Relaxed structures: Pm-3m YPd3(100) on P4/nmm SnO(001)

4 cells of YPd3(100) on 5 of SnO(001), with [001] along [120]; the film is strained by +4.0% and +4.0% in the plane and −4.2% along its normal. The learned potential PET-MAD placed the film on the substrate, for up to three pairs of terminations. DFT then relaxed up to 6 Å on each side of the interface, with the rest of the substrate held and the rest of the film rigid, and the same atoms of each slab alone.

The interface (50 O, 36 Pd, 50 Sn and 12 Y atoms), relaxed in r2SCAN+rVV10:
148
Lattice="3.7972 7.5945 0 -7.5945 3.7972 0 0 0 48" pbc="T T F"
Sn -3.802 1.901 7.212
Sn -0.005 1.901 7.212
Sn -3.802 5.698 7.212
Sn -0.005 5.698 7.212
Sn -3.802 9.496 7.212
O -0.006 0.004 8.374
O -1.905 1.902 8.374
O -3.803 3.801 8.374
O -0.006 3.801 8.374
O -5.702 5.699 8.374
O -1.905 5.699 8.374
O 1.892 5.699 8.374
O -3.803 7.598 8.374
O -0.006 7.598 8.374
O -1.905 9.496 8.374
Sn -5.7 3.8 9.526
Sn -1.903 3.8 9.526
Sn 1.894 3.8 9.526
Sn -1.903 7.598 9.526
Sn 1.894 7.598 9.526
Sn -3.797 1.899 12.118
Sn 0 1.899 12.118
Sn -3.797 5.696 12.118
Sn 0 5.696 12.118
Sn -3.797 9.493 12.118
O 0 0 13.269
O -1.899 1.899 13.269
O -3.797 3.797 13.269
O 0 3.797 13.269
O -5.696 5.696 13.269
O -1.899 5.696 13.269
O 1.899 5.696 13.269
O -3.797 7.594 13.269
O 0 7.594 13.269
O -1.899 9.493 13.269
Sn -5.696 3.797 14.421
Sn -1.899 3.797 14.421
Sn 1.899 3.797 14.421
Sn -1.899 7.594 14.421
Sn 1.899 7.594 14.421
Sn -3.797 1.899 16.888
Sn 0 1.899 16.888
Sn -3.797 5.696 16.888
Sn 0 5.696 16.888
Sn -3.797 9.493 16.888
O 0 0 18.04
O -1.899 1.899 18.04
O -3.797 3.797 18.04
O 0 3.797 18.04
O -5.696 5.696 18.04
O -1.899 5.696 18.04
O 1.899 5.696 18.04
O -3.797 7.594 18.04
O 0 7.594 18.04
O -1.899 9.493 18.04
Sn -5.696 3.797 19.192
Sn -1.899 3.797 19.192
Sn 1.899 3.797 19.192
Sn -1.899 7.594 19.192
Sn 1.899 7.594 19.192
Sn -3.797 1.899 21.659
Sn 0 1.899 21.659
Sn -3.797 5.696 21.659
Sn 0 5.696 21.659
Sn -3.797 9.493 21.659
O 0 0 22.811
O -1.899 1.899 22.811
O -3.797 3.797 22.811
O 0 3.797 22.811
O -5.696 5.696 22.811
O -1.899 5.696 22.811
O 1.899 5.696 22.811
O -3.797 7.594 22.811
O 0 7.594 22.811
O -1.899 9.493 22.811
Sn -5.696 3.797 23.962
Sn -1.899 3.797 23.962
Sn 1.899 3.797 23.962
Sn -1.899 7.594 23.962
Sn 1.899 7.594 23.962
Sn 0.028 1.887 26.527
Sn -3.813 5.708 26.53
Sn 0.016 5.724 26.529
Sn -0.007 9.478 26.527
Sn -3.794 9.499 26.585
O -1.877 1.908 27.636
O -3.786 3.784 27.649
O 0.001 3.816 27.639
O -7.582 3.807 27.722
O -5.689 5.696 27.729
O -1.909 5.696 27.651
O 1.895 5.709 27.721
O -3.8 7.592 27.719
O 0.001 7.602 27.727
O -1.89 9.491 27.718
Sn -5.57 3.766 28.83
Sn 1.79 3.825 28.821
Sn -1.928 7.486 28.834
Sn 1.927 7.721 28.817
Sn -1.883 3.812 28.959
Pd -2.758 1.931 30.833
Pd 0.041 2.96 30.837
Pd -3.785 4.742 30.826
Pd -0.975 5.759 30.831
Pd -6.824 3.943 31.021
Pd 1.838 6.514 31.036
Pd -4.528 7.57 31.013
Pd -1.789 8.81 30.998
Y -1.875 3.855 32.834
Pd -0.943 1.023 32.914
Pd -4.708 2.928 32.904
Pd 0.964 4.783 32.911
Y -5.666 5.756 32.859
Pd -2.798 6.695 32.9
Y 0.019 7.656 32.859
Y -3.765 9.551 32.941
Pd -2.829 1.967 34.819
Pd 0.018 2.903 34.82
Pd -6.615 3.869 34.823
Pd -3.761 4.814 34.818
Pd -0.918 5.745 34.818
Pd 1.912 6.706 34.821
Pd -4.718 7.641 34.822
Pd -1.86 8.603 34.824
Pd -0.92 1.009 36.767
Pd -4.717 2.908 36.767
Y -1.874 3.857 36.755
Pd 0.979 4.806 36.767
Y -5.672 5.755 36.755
Pd -2.819 6.705 36.767
Y 0.024 7.654 36.755
Y -3.773 9.553 36.755
Pd -2.817 1.959 38.745
Pd 0.027 2.909 38.745
Pd -6.614 3.858 38.745
Pd -3.771 4.808 38.745
Pd -0.918 5.757 38.745
Pd 1.925 6.707 38.745
Pd -4.716 7.655 38.745
Pd -1.872 8.605 38.745
Pd -0.92 1.01 40.485
Pd -4.718 2.908 40.485
Pd 0.978 4.807 40.485
Pd -2.819 6.705 40.485
Y -1.87 3.862 40.717
Y -5.667 5.761 40.717
Y 0.029 7.659 40.717
Y -3.769 9.558 40.717

The strained slab of Pm-3m YPd3(100) alone (36 Pd and 12 Y atoms), relaxed in r2SCAN+rVV10:
48
Lattice="3.7972 7.5945 0 -7.5945 3.7972 0 0 0 23.04" pbc="T T F"
Pd -2.819 1.967 6.676
Pd 0.03 2.916 6.676
Pd -6.616 3.865 6.676
Pd -3.768 4.815 6.676
Pd -0.92 5.764 6.676
Pd 1.928 6.713 6.676
Pd -4.717 7.662 6.676
Pd -1.869 8.612 6.676
Y -1.869 3.864 8.501
Y -5.666 5.762 8.501
Y 0.03 7.661 8.501
Y -3.767 9.559 8.501
Pd -0.919 1.016 8.554
Pd -4.717 2.914 8.554
Pd 0.979 4.813 8.554
Pd -2.818 6.712 8.554
Pd -2.817 1.964 10.492
Pd 0.03 2.915 10.491
Pd -6.615 3.863 10.492
Pd -3.768 4.813 10.491
Pd -0.919 5.761 10.492
Pd 1.928 6.712 10.491
Pd -4.716 7.66 10.492
Pd -1.869 8.611 10.491
Pd -0.916 1.014 12.414
Pd -4.713 2.913 12.414
Y -1.87 3.861 12.402
Pd 0.983 4.811 12.414
Y -5.667 5.76 12.402
Pd -2.814 6.71 12.414
Y 0.029 7.659 12.402
Y -3.769 9.557 12.402
Pd -2.813 1.964 14.392
Pd 0.031 2.914 14.391
Pd -6.61 3.863 14.392
Pd -3.766 4.813 14.391
Pd -0.914 5.761 14.392
Pd 1.93 6.712 14.391
Pd -4.711 7.66 14.392
Pd -1.867 8.61 14.391
Pd -0.916 1.014 16.132
Pd -4.713 2.913 16.132
Pd 0.983 4.812 16.132
Pd -2.815 6.71 16.132
Y -1.866 3.867 16.364
Y -5.663 5.766 16.364
Y 0.033 7.664 16.364
Y -3.764 9.563 16.364

The interface (50 O, 36 Pd, 50 Sn and 12 Y atoms), relaxed in r2SCAN+rVV10:
148
Lattice="3.7972 7.5945 0 -7.5945 3.7972 0 0 0 48" pbc="T T F"
Sn -3.802 1.901 7.082
Sn -0.005 1.901 7.082
Sn -3.802 5.698 7.082
Sn -0.005 5.698 7.082
Sn -3.802 9.496 7.082
O -0.006 0.004 8.244
O -1.905 1.902 8.244
O -3.803 3.801 8.244
O -0.006 3.801 8.244
O -5.702 5.699 8.244
O -1.905 5.699 8.244
O 1.892 5.699 8.244
O -3.803 7.598 8.244
O -0.006 7.598 8.244
O -1.905 9.496 8.244
Sn -5.7 3.8 9.396
Sn -1.903 3.8 9.396
Sn 1.894 3.8 9.396
Sn -1.903 7.598 9.396
Sn 1.894 7.598 9.396
Sn -3.797 1.899 11.988
Sn 0 1.899 11.988
Sn -3.797 5.696 11.988
Sn 0 5.696 11.988
Sn -3.797 9.493 11.988
O 0 0 13.14
O -1.899 1.899 13.14
O -3.797 3.797 13.14
O 0 3.797 13.14
O -5.696 5.696 13.14
O -1.899 5.696 13.14
O 1.899 5.696 13.14
O -3.797 7.594 13.14
O 0 7.594 13.14
O -1.899 9.493 13.14
Sn -5.696 3.797 14.291
Sn -1.899 3.797 14.291
Sn 1.899 3.797 14.291
Sn -1.899 7.594 14.291
Sn 1.899 7.594 14.291
Sn -3.797 1.899 16.759
Sn 0 1.899 16.759
Sn -3.797 5.696 16.759
Sn 0 5.696 16.759
Sn -3.797 9.493 16.759
O 0 0 17.91
O -1.899 1.899 17.91
O -3.797 3.797 17.91
O 0 3.797 17.91
O -5.696 5.696 17.91
O -1.899 5.696 17.91
O 1.899 5.696 17.91
O -3.797 7.594 17.91
O 0 7.594 17.91
O -1.899 9.493 17.91
Sn -5.696 3.797 19.062
Sn -1.899 3.797 19.062
Sn 1.899 3.797 19.062
Sn -1.899 7.594 19.062
Sn 1.899 7.594 19.062
Sn -3.797 1.899 21.529
Sn 0 1.899 21.529
Sn -3.797 5.696 21.529
Sn 0 5.696 21.529
Sn -3.797 9.493 21.529
O 0 0 22.681
O -1.899 1.899 22.681
O -3.797 3.797 22.681
O 0 3.797 22.681
O -5.696 5.696 22.681
O -1.899 5.696 22.681
O 1.899 5.696 22.681
O -3.797 7.594 22.681
O 0 7.594 22.681
O -1.899 9.493 22.681
Sn -5.696 3.797 23.833
Sn -1.899 3.797 23.833
Sn 1.899 3.797 23.833
Sn -1.899 7.594 23.833
Sn 1.899 7.594 23.833
Sn 0.001 1.897 26.433
Sn -3.738 2.087 26.425
Sn -3.856 5.504 26.425
Sn 0.192 5.634 26.425
Sn -3.986 9.55 26.425
O -1.788 5.645 27.388
O -3.846 7.483 27.389
O 0.051 7.701 27.388
O -2.007 9.542 27.388
O -1.854 2.053 27.615
O 0.157 3.751 27.616
O -5.74 5.537 27.615
O 3.641 7.636 27.614
O -3.795 3.797 27.845
O 1.9 5.692 27.846
Sn -1.896 7.592 28.384
Sn -5.926 3.631 28.788
Sn -1.671 3.961 28.788
Sn -5.531 7.365 28.788
Sn 1.735 7.824 28.789
Pd -0.999 4.684 31.239
Pd -4.82 6.696 31.241
Pd 1.013 8.506 31.239
Pd -2.809 10.517 31.24
Y -0.005 1.905 31.331
Y -3.802 3.804 31.323
Y 1.893 5.701 31.323
Y -1.905 7.602 31.367
Pd -1.923 2.812 33.177
Pd 0.902 3.823 33.177
Pd -5.682 4.795 33.176
Pd -2.891 5.715 33.154
Pd -0.018 6.614 33.154
Pd 2.885 7.582 33.176
Pd -3.791 8.588 33.155
Pd -0.916 9.488 33.155
Y -0.005 1.905 35.176
Y -3.803 3.804 35.173
Pd -0.974 4.753 35.166
Y 1.893 5.703 35.173
Pd -4.752 6.671 35.166
Y -1.904 7.601 35.171
Pd 0.944 8.532 35.166
Pd -2.834 10.449 35.166
Pd -1.904 2.854 37.077
Pd 0.944 3.804 37.076
Pd -5.701 4.753 37.077
Pd -2.853 5.703 37.076
Pd -0.006 6.651 37.077
Pd 2.843 7.601 37.076
Pd -3.803 8.55 37.077
Pd -0.955 9.5 37.076
Pd -0.955 4.754 39.014
Pd -4.752 6.652 39.014
Pd 0.944 8.551 39.014
Pd -2.853 10.45 39.014
Y -0.003 1.907 39.066
Y -3.8 3.806 39.066
Y 1.896 5.705 39.066
Y -1.901 7.603 39.066
Pd -1.903 2.856 40.892
Pd 0.944 3.808 40.891
Pd -5.701 4.755 40.892
Pd -2.853 5.706 40.891
Pd -0.005 6.654 40.892
Pd 2.842 7.605 40.891
Pd -3.802 8.552 40.892
Pd -0.955 9.504 40.891

The strained slab of Pm-3m YPd3(100) alone (36 Pd and 12 Y atoms), relaxed in r2SCAN+rVV10:
48
Lattice="3.7972 7.5945 0 -7.5945 3.7972 0 0 0 23.04" pbc="T T F"
Y -0.007 1.907 6.754
Y -3.804 3.806 6.754
Y 1.891 5.704 6.754
Y -1.906 7.603 6.754
Pd -0.957 4.753 6.93
Pd -4.754 6.652 6.93
Pd 0.942 8.551 6.93
Pd -2.855 10.449 6.93
Pd -1.906 2.855 8.666
Pd 0.942 3.804 8.666
Pd -5.703 4.754 8.666
Pd -2.855 5.703 8.666
Pd -0.008 6.652 8.666
Pd 2.841 7.602 8.666
Pd -3.805 8.551 8.666
Pd -0.957 9.5 8.666
Y -0.007 1.906 10.64
Y -3.804 3.804 10.64
Pd -0.957 4.753 10.635
Y 1.891 5.703 10.64
Pd -4.754 6.652 10.635
Y -1.906 7.602 10.64
Pd 0.942 8.551 10.635
Pd -2.855 10.449 10.635
Pd -1.906 2.854 12.547
Pd 0.942 3.804 12.547
Pd -5.704 4.753 12.547
Pd -2.855 5.703 12.547
Pd -0.008 6.651 12.547
Pd 2.841 7.601 12.547
Pd -3.805 8.55 12.547
Pd -0.957 9.5 12.547
Y -0.005 1.907 14.537
Y -3.802 3.806 14.537
Pd -0.957 4.754 14.485
Y 1.894 5.705 14.537
Pd -4.754 6.652 14.485
Y -1.903 7.603 14.537
Pd 0.942 8.551 14.485
Pd -2.855 10.45 14.485
Pd -1.906 2.856 16.362
Pd 0.942 3.808 16.361
Pd -5.703 4.755 16.362
Pd -2.856 5.706 16.361
Pd -0.007 6.654 16.362
Pd 2.84 7.605 16.361
Pd -3.804 8.552 16.362
Pd -0.957 9.504 16.361
